Relaxed structures from a DFT study of As on Si's site at the single Shockley stacking fault (4,2) on (0001) in SiC (P63mc)

They can include metastable forms and reference structures, such as a clean host or a free molecule. Learned potentials proposed many of the starting structures, and made any amorphous part.

A guest at one site (AsC144Si143, charge +1), relaxed in r2SCAN:
288
Lattice="9.2357 -5.3322 0 0 10.6644 0 -1.5393 -0.8887 30.214" pbc="T T T"
Si 4.618 -2.667 0.005
Si 7.697 -2.667 0.005
Si 0.001 -0.001 0.005
Si 3.079 -0.001 0.005
Si 6.158 -0.001 0.005
Si 1.54 2.665 0.005
Si 4.619 2.665 0.005
Si 7.697 2.665 0.005
Si 0.001 5.331 0.005
Si 3.079 5.331 0.005
Si 6.158 5.331 0.005
Si 1.54 7.997 0.005
C 4.619 -2.667 1.895
C 7.697 -2.667 1.895
C 0.001 -0.001 1.895
C 3.079 -0.001 1.895
C 6.158 -0.001 1.895
C 1.54 2.665 1.895
C 4.619 2.665 1.895
C 7.697 2.665 1.895
C 0.001 5.332 1.895
C 3.079 5.332 1.895
C 6.158 5.332 1.895
C 1.54 7.998 1.895
Si 6.158 -3.556 2.522
Si 1.54 -0.889 2.522
Si 4.619 -0.889 2.522
Si 7.697 -0.889 2.522
Si 0.001 1.777 2.522
Si 3.079 1.777 2.522
Si 6.158 1.777 2.522
Si 1.54 4.443 2.522
Si 4.619 4.443 2.522
Si 7.697 4.443 2.522
Si 0.001 7.109 2.522
Si 3.079 7.109 2.522
C 6.158 -3.555 4.408
C 1.54 -0.889 4.408
C 4.619 -0.889 4.408
C 7.697 -0.889 4.408
C 0.001 1.777 4.408
C 3.079 1.777 4.408
C 6.158 1.777 4.408
C 1.54 4.443 4.408
C 4.619 4.443 4.408
C 7.697 4.443 4.408
C 0.001 7.109 4.408
C 3.079 7.109 4.408
Si 7.697 -4.444 5.034
Si 3.079 -1.778 5.034
Si 6.158 -1.778 5.034
Si 1.54 0.888 5.034
Si 4.619 0.888 5.034
Si 7.697 0.888 5.034
Si 0.001 3.554 5.034
Si 3.079 3.554 5.034
Si 6.158 3.554 5.034
Si 1.54 6.22 5.034
Si 4.619 6.22 5.034
Si 0.001 8.886 5.034
C 7.697 -4.444 6.922
C 3.079 -1.778 6.922
C 6.158 -1.778 6.922
C 1.54 0.888 6.922
C 4.618 0.888 6.922
C 7.697 0.888 6.922
C 0.001 3.554 6.922
C 3.079 3.554 6.922
C 6.158 3.554 6.922
C 1.54 6.22 6.922
C 4.618 6.22 6.922
C 0.001 8.886 6.922
Si 4.618 -2.667 7.55
Si 7.697 -2.667 7.55
Si 0.001 -0.001 7.551
Si 3.079 -0.001 7.551
Si 6.158 -0.001 7.55
Si 1.54 2.666 7.55
Si 4.618 2.666 7.55
Si 7.697 2.666 7.551
Si 0.001 5.332 7.55
Si 3.079 5.332 7.55
Si 6.158 5.332 7.55
Si 1.54 7.998 7.551
C 4.618 -2.666 9.446
C 7.697 -2.667 9.446
C 0.001 0 9.446
C 3.079 0 9.446
C 6.158 0 9.446
C 1.54 2.666 9.446
C 4.618 2.666 9.446
C 7.697 2.666 9.446
C 0.001 5.332 9.446
C 3.079 5.332 9.446
C 6.158 5.332 9.446
C 1.54 7.998 9.446
Si 7.697 -4.444 10.066
Si 3.079 -1.778 10.066
Si 6.158 -1.778 10.066
Si 1.54 0.888 10.066
Si 4.618 0.888 10.066
Si 7.697 0.888 10.066
Si 0.001 3.554 10.066
Si 3.079 3.554 10.066
Si 6.158 3.554 10.066
Si 1.54 6.22 10.066
Si 4.618 6.22 10.066
Si 0.001 8.887 10.066
C 7.697 -4.444 11.959
C 3.079 -1.778 11.959
C 6.158 -1.778 11.959
C 1.54 0.888 11.959
C 4.618 0.888 11.959
C 7.697 0.888 11.959
C 0 3.554 11.959
C 3.079 3.554 11.959
C 6.158 3.555 11.959
C 1.54 6.221 11.959
C 4.618 6.22 11.959
C 0 8.887 11.959
Si 6.157 -3.555 12.579
Si 1.54 -0.889 12.579
Si 4.619 -0.889 12.579
Si 7.697 -0.889 12.579
Si 0 1.777 12.579
Si 3.079 1.777 12.579
Si 6.157 1.777 12.579
Si 1.54 4.443 12.579
Si 4.618 4.443 12.579
Si 7.697 4.443 12.579
Si 0 7.109 12.579
Si 3.079 7.109 12.579
C 6.157 -3.555 14.474
C 1.54 -0.889 14.476
C 4.619 -0.889 14.474
C 7.697 -0.888 14.474
C 0 1.777 14.476
C 3.079 1.777 14.474
C 6.157 1.777 14.474
C 1.54 4.444 14.474
C 4.618 4.443 14.474
C 7.697 4.443 14.476
C 0 7.109 14.474
C 3.079 7.109 14.474
Si 4.618 -2.666 15.093
Si 7.696 -2.664 15.09
Si 0 0 15.089
Si 3.081 -0.001 15.091
Si 6.157 0 15.093
Si 1.541 2.668 15.09
Si 4.618 2.666 15.093
Si 7.695 2.664 15.091
Si 0 5.332 15.093
Si 3.079 5.332 15.093
Si 6.155 5.332 15.091
Si 1.541 7.996 15.091
C 4.617 -2.666 16.989
C 7.696 -2.664 16.988
C 0 0 16.996
C 3.081 -0.001 16.988
C 6.157 0 16.989
C 1.54 2.668 16.988
C 4.619 2.666 16.989
C 7.695 2.664 16.988
C 0 5.331 16.989
C 3.079 5.332 16.989
C 6.155 5.331 16.988
C 1.541 7.996 16.988
Si 7.689 -4.44 17.589
Si 3.08 -1.779 17.614
Si 6.155 -1.776 17.614
Si 1.547 0.893 17.589
Si 4.621 0.889 17.614
Si 7.696 0.885 17.614
Si 0 3.556 17.614
Si 3.081 3.556 17.614
Si 6.156 3.554 17.615
Si 1.54 6.218 17.614
Si 4.615 6.222 17.614
Si 0 8.878 17.589
C 7.667 -4.427 19.504
C 3.08 -1.779 19.515
C 6.156 -1.778 19.513
C 1.569 0.905 19.504
C 4.619 0.89 19.513
C 7.697 0.886 19.513
C 0 3.555 19.515
C 3.08 3.554 19.513
C 6.156 3.554 19.515
C 1.539 6.219 19.513
C 4.617 6.222 19.513
C 0 8.852 19.504
Si 4.621 -2.668 20.145
As 0 -0.001 20.148
Si 6.157 -0.001 20.143
Si 4.615 2.664 20.145
Si 0 5.334 20.145
Si 3.079 5.332 20.143
Si 7.693 -2.638 20.15
Si 3.105 -0.012 20.15
Si 7.674 2.648 20.151
Si 1.543 2.694 20.15
Si 6.131 5.32 20.15
Si 1.562 7.98 20.151
C 4.619 -2.667 22.029
C 7.696 -2.666 22.03
C 3.08 -0.001 22.03
C 6.157 -0.001 22.028
C 1.54 2.666 22.03
C 4.617 2.665 22.029
C 7.696 2.664 22.03
C 0 5.332 22.029
C 3.079 5.332 22.028
C 6.156 5.331 22.03
C 1.54 7.997 22.03
C 0 -0.001 22.071
Si 6.155 -3.554 22.671
Si 1.563 -0.903 22.683
Si 4.623 -0.891 22.67
Si 7.696 -0.884 22.67
Si 0 1.803 22.683
Si 3.081 1.778 22.671
Si 6.153 1.774 22.67
Si 1.54 4.448 22.67
Si 4.613 4.441 22.67
Si 7.673 4.429 22.684
Si 0 7.106 22.671
Si 3.083 7.106 22.67
C 6.157 -3.556 24.557
C 1.54 -0.89 24.56
C 4.618 -0.889 24.557
C 7.697 -0.89 24.557
C 0 1.777 24.56
C 3.079 1.777 24.557
C 6.158 1.777 24.557
C 1.54 4.443 24.557
C 4.618 4.443 24.557
C 7.697 4.443 24.56
C 0 7.109 24.557
C 3.079 7.109 24.557
Si 4.618 -2.667 25.19
Si 7.694 -2.665 25.191
Si 0 -0.001 25.193
Si 3.082 0.001 25.191
Si 6.158 -0.001 25.19
Si 1.543 2.667 25.191
Si 4.619 2.666 25.19
Si 7.697 2.662 25.191
Si 0 5.331 25.19
Si 3.079 5.331 25.19
Si 6.155 5.333 25.191
Si 1.54 7.994 25.191
C 4.618 -2.667 27.07
C 7.697 -2.667 27.071
C 0.001 -0.001 27.071
C 3.079 -0.001 27.071
C 6.158 -0.001 27.07
C 1.54 2.665 27.071
C 4.618 2.665 27.07
C 7.697 2.665 27.071
C 0.001 5.331 27.07
C 3.079 5.331 27.07
C 6.158 5.331 27.071
C 1.54 7.997 27.071
Si 7.696 -4.444 27.703
Si 3.079 -1.778 27.703
Si 6.157 -1.778 27.703
Si 1.54 0.888 27.703
Si 4.619 0.888 27.703
Si 7.697 0.887 27.703
Si 0.001 3.554 27.703
Si 3.08 3.554 27.703
Si 6.157 3.554 27.703
Si 1.54 6.22 27.703
Si 4.618 6.22 27.703
Si 0.001 8.886 27.703
C 7.697 -4.444 29.584
C 3.079 -1.778 29.584
C 6.158 -1.778 29.584
C 1.54 0.888 29.584
C 4.619 0.888 29.584
C 7.697 0.888 29.584
C 0.001 3.554 29.584
C 3.079 3.554 29.584
C 6.158 3.554 29.584
C 1.54 6.22 29.584
C 4.618 6.22 29.584
C 0.001 8.886 29.584

A guest at one site (AsC144Si143, charge +1), relaxed in r2SCAN:
288
Lattice="9.2357 -5.3322 0 0 10.6644 0 -1.5393 -0.8887 30.214" pbc="T T T"
C 4.617 -2.668 1.891
C 7.695 -2.665 1.891
C -0.001 -0.001 1.893
C 3.079 -0.035 1.882
C 6.158 -0.001 1.893
C 1.51 2.683 1.882
C 4.648 2.683 1.882
C 7.698 2.667 1.891
C -0.002 5.332 1.891
C 3.079 5.333 1.893
C 6.159 5.332 1.891
C 1.54 7.996 1.891
Si 6.157 -3.555 2.521
Si 1.517 -0.906 2.528
Si 4.641 -0.906 2.528
Si 7.699 -0.89 2.523
Si -0.026 1.766 2.528
As 3.079 1.777 2.527
Si 6.184 1.766 2.528
Si 7.694 4.442 2.523
Si 1.536 4.472 2.528
Si 4.622 4.472 2.528
Si 0 7.109 2.521
Si 3.079 7.112 2.523
C 6.157 -3.555 4.407
C 1.539 -0.89 4.409
C 4.619 -0.89 4.409
C 7.697 -0.889 4.408
C -0.001 1.777 4.409
C 6.159 1.777 4.409
C 1.539 4.444 4.409
C 4.619 4.445 4.409
C 7.696 4.443 4.408
C 0 7.109 4.407
C 3.079 7.11 4.408
C 3.079 1.777 4.452
Si 7.692 -4.446 5.044
Si 3.079 -1.78 5.044
Si 6.162 -1.781 5.044
Si 7.702 0.886 5.044
Si -0.002 3.556 5.044
Si 6.16 3.556 5.044
Si 1.539 6.226 5.044
Si 4.619 6.226 5.044
Si -0.004 8.884 5.044
Si 1.516 0.875 5.057
Si 4.642 0.875 5.057
Si 3.079 3.582 5.057
C 7.697 -4.444 6.924
C 3.079 -1.778 6.924
C 6.158 -1.778 6.924
C 1.54 0.889 6.928
C 4.618 0.889 6.928
C 7.697 0.888 6.924
C 0 3.554 6.924
C 3.079 3.554 6.928
C 6.158 3.554 6.924
C 1.54 6.221 6.924
C 4.618 6.221 6.924
C 0 8.887 6.924
Si 4.619 -2.666 7.563
Si 7.697 -2.667 7.563
Si -0.003 -0.002 7.565
Si 3.079 -0.003 7.565
Si 6.161 -0.002 7.565
Si 1.537 2.667 7.565
Si 4.621 2.667 7.565
Si 7.697 2.665 7.563
Si 0.001 5.332 7.563
Si 3.079 5.336 7.565
Si 6.157 5.332 7.563
Si 1.539 7.998 7.563
C 4.618 -2.666 9.45
C 7.697 -2.666 9.45
C 7.697 2.666 9.45
C 0 5.332 9.45
C 6.158 5.332 9.45
C 1.54 7.998 9.45
C 0 0 9.45
C 3.079 0 9.45
C 6.158 0 9.45
C 1.54 2.666 9.45
C 4.618 2.666 9.45
C 3.079 5.332 9.45
Si 7.696 -4.444 10.081
Si 3.079 -1.778 10.081
Si 6.157 -1.778 10.081
Si 1.54 0.888 10.081
Si 4.618 0.888 10.081
Si 7.697 0.889 10.081
Si 0 3.555 10.081
Si 3.079 3.555 10.081
Si 6.158 3.555 10.081
Si 1.539 6.221 10.081
Si 4.619 6.221 10.081
Si 0 8.886 10.081
C 7.697 -4.444 11.963
C 3.079 -1.778 11.963
C 6.157 -1.778 11.963
C 1.54 0.888 11.963
C 4.618 0.888 11.963
C 7.697 0.888 11.963
C 0 3.554 11.963
C 3.079 3.554 11.963
C 6.157 3.554 11.963
C 1.539 6.221 11.963
C 4.618 6.221 11.963
C 0 8.887 11.963
Si 6.157 -3.555 12.593
Si 1.539 -0.889 12.593
Si 4.618 -0.889 12.593
Si 7.697 -0.889 12.593
Si 0 1.777 12.593
Si 3.079 1.777 12.593
Si 6.157 1.777 12.593
Si 1.539 4.443 12.593
Si 4.618 4.443 12.593
Si 7.697 4.443 12.593
Si 0 7.109 12.593
Si 3.079 7.109 12.593
C 6.157 -3.555 14.478
C 1.539 -0.889 14.478
C 4.618 -0.889 14.478
C 7.696 -0.889 14.478
C 0 1.777 14.478
C 3.079 1.777 14.478
C 6.157 1.777 14.478
C 1.539 4.443 14.478
C 4.618 4.443 14.478
C 7.696 4.443 14.478
C 0 7.109 14.478
C 3.079 7.109 14.478
Si 4.618 -2.666 15.106
Si 7.696 -2.666 15.106
Si 0 0 15.106
Si 3.079 0 15.106
Si 6.157 0 15.106
Si 1.539 2.666 15.106
Si 4.618 2.666 15.106
Si 7.696 2.666 15.106
Si 0 5.332 15.106
Si 3.079 5.332 15.106
Si 6.157 5.332 15.106
Si 1.539 7.998 15.106
C 4.618 -2.666 16.992
C 7.696 -2.666 16.992
C 0 0 16.992
C 3.078 0 16.992
C 6.157 0 16.992
C 1.539 2.666 16.992
C 4.618 2.666 16.992
C 7.696 2.666 16.992
C 0 5.332 16.992
C 3.078 5.332 16.992
C 6.157 5.332 16.992
C 1.539 7.998 16.992
Si 7.696 -4.444 17.622
Si 3.078 -1.778 17.622
Si 6.157 -1.778 17.622
Si 1.539 0.888 17.623
Si 4.618 0.888 17.622
Si 7.696 0.888 17.622
Si 0 3.555 17.622
Si 3.078 3.555 17.622
Si 6.157 3.555 17.622
Si 1.539 6.221 17.622
Si 4.618 6.221 17.622
Si 0 8.887 17.622
C 7.696 -4.444 19.516
C 3.078 -1.778 19.516
C 6.157 -1.778 19.516
C 1.539 0.889 19.516
C 4.617 0.889 19.516
C 7.696 0.889 19.516
C 0 3.555 19.516
C 3.078 3.555 19.516
C 6.157 3.555 19.516
C 1.539 6.221 19.516
C 4.617 6.221 19.516
C 0 8.887 19.516
Si 4.617 -2.666 20.138
Si 7.696 -2.666 20.138
Si 0 0 20.138
Si 3.078 0 20.138
Si 6.157 0 20.138
Si 1.539 2.666 20.138
Si 4.617 2.666 20.138
Si 7.696 2.666 20.138
Si 0 5.332 20.138
Si 3.078 5.332 20.138
Si 6.157 5.332 20.138
Si 1.539 7.998 20.138
C 4.617 -2.666 22.028
C 7.696 -2.666 22.028
C 0 0 22.028
C 3.078 0 22.028
C 6.157 0 22.028
C 1.539 2.666 22.028
C 4.617 2.666 22.028
C 7.696 2.666 22.028
C 0 5.332 22.028
C 3.078 5.332 22.028
C 6.157 5.332 22.028
C 1.539 7.998 22.028
Si 6.157 -3.555 22.655
Si 1.539 -0.889 22.655
Si 4.617 -0.889 22.655
Si 7.696 -0.889 22.655
Si -0.001 1.777 22.655
Si 3.078 1.777 22.655
Si 6.157 1.777 22.655
Si 1.539 4.443 22.655
Si 4.617 4.443 22.655
Si 7.696 4.443 22.655
Si -0.001 7.11 22.655
Si 3.078 7.11 22.655
C 6.157 -3.555 24.553
C 1.539 -0.889 24.553
C 4.617 -0.889 24.553
C 7.696 -0.889 24.553
C -0.001 1.777 24.553
C 3.078 1.777 24.553
C 6.157 1.777 24.553
C 1.539 4.443 24.553
C 4.617 4.443 24.553
C 7.696 4.443 24.553
C -0.001 7.11 24.553
C 3.078 7.11 24.553
Si 4.617 -2.666 25.17
Si 7.696 -2.666 25.17
Si -0.001 0 25.17
Si 3.078 0 25.17
Si 6.157 0 25.17
Si 1.539 2.666 25.17
Si 4.618 2.666 25.17
Si 7.696 2.666 25.17
Si -0.001 5.332 25.17
Si 3.078 5.332 25.17
Si 6.156 5.332 25.17
Si 1.539 7.998 25.17
C 4.618 -2.667 27.065
C 7.696 -2.666 27.065
C -0.001 0 27.067
C 3.078 0 27.067
C 6.157 0 27.065
C 1.539 2.666 27.067
C 4.618 2.666 27.065
C 7.695 2.666 27.065
C 0 5.333 27.065
C 3.078 5.333 27.065
C 6.156 5.332 27.065
C 1.539 7.998 27.066
Si 7.694 -4.444 27.682
Si 3.079 -1.779 27.682
Si 6.156 -1.777 27.685
Si 1.539 0.889 27.681
Si 4.619 0.888 27.682
Si 7.696 0.889 27.685
Si -0.001 3.557 27.682
Si 3.079 3.557 27.682
Si 6.157 3.555 27.685
Si 1.539 6.221 27.685
Si 4.617 6.221 27.685
Si -0.002 8.885 27.682
C 7.694 -4.444 29.579
C 3.08 -1.779 29.579
C 6.156 -1.777 29.581
C 1.539 0.889 29.588
C 4.62 0.888 29.579
C 7.696 0.889 29.58
C -0.001 3.557 29.579
C 3.079 3.557 29.579
C 6.158 3.555 29.581
C 1.539 6.22 29.581
C 4.618 6.221 29.58
C -0.002 8.885 29.579
Si 6.154 -3.554 30.206
Si 1.539 -0.897 30.181
Si 4.619 -0.89 30.206
Si 7.694 -0.887 30.206
Si -0.007 1.781 30.181
Si 3.086 1.782 30.181
Si 6.16 1.778 30.206
Si 1.539 4.445 30.206
Si 4.62 4.445 30.206
Si 7.695 4.443 30.206
Si -0.001 7.107 30.206
Si 3.079 7.107 30.206

A guest at one site (AsC144Si143, charge +1), relaxed in r2SCAN:
288
Lattice="9.2357 -5.3322 0 0 10.6644 0 -1.5393 -0.8887 30.214" pbc="T T T"
Si 4.617 -2.665 0.005
Si 7.675 -2.648 0.009
As 0 0 0
Si 3.106 0.01 0.009
Si 6.157 0 0.003
Si 7.692 2.638 0.009
Si 1.561 2.685 0.009
Si 4.62 2.667 0.005
Si 0 5.331 0.005
Si 3.079 5.333 0.003
Si 6.131 5.342 0.009
Si 1.544 7.971 0.009
C 4.619 -2.666 1.895
C 7.696 -2.666 1.895
C 0.001 0 1.936
C 3.08 0.001 1.896
C 6.158 0 1.894
C 1.541 2.667 1.896
C 4.618 2.666 1.895
C 7.697 2.665 1.896
C 0.001 5.333 1.895
C 3.079 5.332 1.894
C 6.157 5.333 1.896
C 1.54 7.997 1.896
Si 6.155 -3.554 2.531
Si 1.563 -0.902 2.541
Si 4.623 -0.891 2.529
Si 7.697 -0.884 2.529
Si 0.001 1.804 2.541
Si 3.082 1.779 2.531
Si 6.154 1.774 2.529
Si 1.54 4.448 2.529
Si 4.614 4.441 2.529
Si 7.674 4.43 2.541
Si 0.001 7.107 2.531
Si 3.083 7.107 2.529
C 6.158 -3.555 4.41
C 1.54 -0.889 4.413
C 4.619 -0.889 4.41
C 7.697 -0.889 4.41
C 0.001 1.777 4.413
C 3.08 1.777 4.411
C 6.158 1.777 4.41
C 1.54 4.443 4.41
C 4.619 4.443 4.41
C 7.698 4.443 4.413
C 0.001 7.109 4.41
C 3.079 7.109 4.41
Si 7.695 -4.443 5.046
Si 3.083 -1.78 5.046
Si 6.158 -1.777 5.044
Si 1.543 0.89 5.046
Si 4.619 0.888 5.044
Si 7.697 0.888 5.044
Si 0.001 3.558 5.046
Si 3.079 3.555 5.044
Si 6.155 3.552 5.046
Si 1.541 6.22 5.044
Si 4.618 6.22 5.044
Si 0.001 8.884 5.046
C 7.697 -4.444 6.925
C 3.079 -1.778 6.925
C 6.158 -1.778 6.924
C 1.54 0.888 6.925
C 4.619 0.888 6.925
C 7.697 0.888 6.924
C 0.001 3.554 6.925
C 3.08 3.555 6.925
C 6.158 3.554 6.925
C 1.54 6.22 6.924
C 4.619 6.221 6.925
C 0.001 8.887 6.925
Si 4.619 -2.667 7.562
Si 7.697 -2.666 7.562
Si 0.001 0 7.562
Si 3.08 0 7.562
Si 6.158 0 7.561
Si 1.541 2.666 7.562
Si 4.618 2.666 7.562
Si 7.697 2.665 7.562
Si 0.001 5.332 7.562
Si 3.08 5.332 7.561
Si 6.158 5.332 7.562
Si 1.54 7.998 7.562
C 4.619 -2.666 9.449
C 7.697 -2.666 9.449
C 0.001 0 9.449
C 3.08 0 9.45
C 6.158 0 9.449
C 1.54 2.666 9.45
C 4.619 2.666 9.45
C 7.697 2.666 9.45
C 0.001 5.332 9.449
C 3.079 5.332 9.45
C 6.158 5.332 9.45
C 1.54 7.998 9.45
Si 7.697 -4.444 10.078
Si 3.079 -1.777 10.078
Si 6.158 -1.777 10.078
Si 1.54 0.889 10.078
Si 4.619 0.889 10.078
Si 7.697 0.889 10.078
Si 0.001 3.555 10.078
Si 3.08 3.555 10.078
Si 6.158 3.555 10.078
Si 1.54 6.221 10.078
Si 4.619 6.221 10.078
Si 0.001 8.887 10.078
C 7.697 -4.443 11.962
C 3.079 -1.777 11.962
C 6.158 -1.777 11.962
C 1.54 0.889 11.962
C 4.619 0.889 11.962
C 7.697 0.889 11.962
C 0.001 3.555 11.962
C 3.079 3.555 11.962
C 6.158 3.555 11.962
C 1.54 6.221 11.962
C 4.619 6.221 11.962
C 0.001 8.887 11.962
Si 6.158 -3.555 12.591
Si 1.54 -0.888 12.591
Si 4.619 -0.888 12.591
Si 7.697 -0.888 12.591
Si 0.001 1.778 12.591
Si 3.079 1.778 12.591
Si 6.158 1.778 12.591
Si 1.54 4.444 12.591
Si 4.619 4.444 12.591
Si 7.697 4.444 12.591
Si 0.001 7.11 12.591
Si 3.079 7.11 12.591
C 6.158 -3.554 14.477
C 1.54 -0.888 14.477
C 4.618 -0.888 14.477
C 7.697 -0.888 14.477
C 0.001 1.778 14.477
C 3.079 1.778 14.477
C 6.158 1.778 14.477
C 1.54 4.444 14.477
C 4.618 4.444 14.477
C 7.697 4.444 14.477
C 0.001 7.11 14.477
C 3.079 7.11 14.477
Si 4.618 -2.666 15.103
Si 7.697 -2.666 15.103
Si 0 0.001 15.103
Si 3.079 0.001 15.103
Si 6.158 0.001 15.103
Si 1.54 2.667 15.103
Si 4.618 2.667 15.103
Si 7.697 2.667 15.103
Si 0 5.333 15.103
Si 3.079 5.333 15.103
Si 6.158 5.333 15.103
Si 1.54 7.999 15.103
C 4.618 -2.665 16.991
C 7.697 -2.665 16.991
C 0 0.001 16.991
C 3.079 0.001 16.991
C 6.157 0.001 16.991
C 1.54 2.667 16.991
C 4.618 2.667 16.991
C 7.697 2.667 16.991
C 0 5.333 16.991
C 3.079 5.333 16.991
C 6.157 5.333 16.991
C 1.54 7.999 16.991
Si 7.697 -4.443 17.62
Si 3.079 -1.776 17.62
Si 6.157 -1.776 17.62
Si 1.54 0.89 17.62
Si 4.618 0.89 17.62
Si 7.697 0.89 17.62
Si 0 3.556 17.62
Si 3.079 3.556 17.62
Si 6.157 3.556 17.62
Si 1.539 6.222 17.62
Si 4.618 6.222 17.62
Si 0 8.888 17.62
C 7.696 -4.442 19.516
C 3.079 -1.776 19.516
C 6.157 -1.776 19.516
C 1.539 0.89 19.516
C 4.618 0.89 19.516
C 7.696 0.89 19.516
C 0 3.556 19.516
C 3.079 3.556 19.516
C 6.157 3.556 19.516
C 1.539 6.222 19.516
C 4.618 6.222 19.516
C 0 8.888 19.516
Si 4.618 -2.665 20.135
Si 7.696 -2.665 20.135
Si 0 0.001 20.135
Si 3.079 0.001 20.135
Si 6.157 0.001 20.135
Si 1.539 2.667 20.135
Si 4.618 2.667 20.135
Si 7.696 2.667 20.135
Si 0 5.333 20.135
Si 3.079 5.333 20.135
Si 6.157 5.333 20.135
Si 1.539 7.999 20.135
C 4.618 -2.665 22.028
C 7.696 -2.665 22.027
C 0 0.001 22.028
C 3.079 0.001 22.028
C 6.157 0.001 22.027
C 1.539 2.668 22.028
C 4.618 2.667 22.028
C 7.696 2.667 22.028
C 0 5.333 22.027
C 3.078 5.333 22.028
C 6.157 5.334 22.027
C 1.539 7.999 22.028
Si 6.157 -3.553 22.652
Si 1.54 -0.887 22.652
Si 4.618 -0.887 22.653
Si 7.696 -0.887 22.652
Si 0 1.779 22.652
Si 3.078 1.778 22.653
Si 6.157 1.778 22.652
Si 1.539 4.445 22.653
Si 4.617 4.445 22.652
Si 7.696 4.445 22.651
Si 0 7.111 22.652
Si 3.079 7.111 22.653
C 6.157 -3.553 24.552
C 1.54 -0.888 24.552
C 4.618 -0.887 24.553
C 7.696 -0.886 24.552
C 0 1.779 24.552
C 3.078 1.778 24.552
C 6.156 1.778 24.552
C 1.539 4.445 24.553
C 4.617 4.444 24.552
C 7.696 4.445 24.551
C 0 7.111 24.552
C 3.079 7.11 24.552
Si 4.618 -2.664 25.17
Si 7.696 -2.663 25.166
Si 0.001 0.002 25.164
Si 3.079 0.001 25.17
Si 6.157 0.001 25.17
Si 1.539 2.668 25.17
Si 4.616 2.666 25.166
Si 7.696 2.666 25.164
Si 0 5.333 25.17
Si 3.078 5.333 25.17
Si 6.156 5.334 25.164
Si 1.541 7.999 25.166
C 4.618 -2.665 27.066
C 7.696 -2.661 27.065
C 0.001 0.001 27.064
C 3.078 0.001 27.066
C 6.157 0.001 27.066
C 1.539 2.667 27.066
C 4.615 2.665 27.065
C 7.696 2.666 27.064
C 0 5.334 27.066
C 3.079 5.333 27.066
C 6.156 5.334 27.064
C 1.542 7.997 27.065
Si 7.696 -4.437 27.658
Si 3.081 -1.776 27.687
Si 6.155 -1.775 27.687
Si 1.542 0.891 27.687
Si 4.617 0.887 27.687
Si 7.696 0.886 27.687
Si 0.002 3.557 27.687
Si 3.076 3.557 27.687
Si 6.152 3.553 27.658
Si 1.54 6.219 27.687
Si 4.615 6.224 27.687
Si 0.005 8.885 27.658
C 7.697 -4.405 29.566
C 3.081 -1.779 29.58
C 6.158 -1.774 29.58
C 1.54 0.889 29.582
C 4.615 0.888 29.58
C 7.697 0.889 29.582
C 6.124 3.536 29.566
C 0 3.558 29.58
C 3.077 3.553 29.58
C 1.542 6.221 29.58
C 4.618 6.221 29.582
C 0.034 8.868 29.566
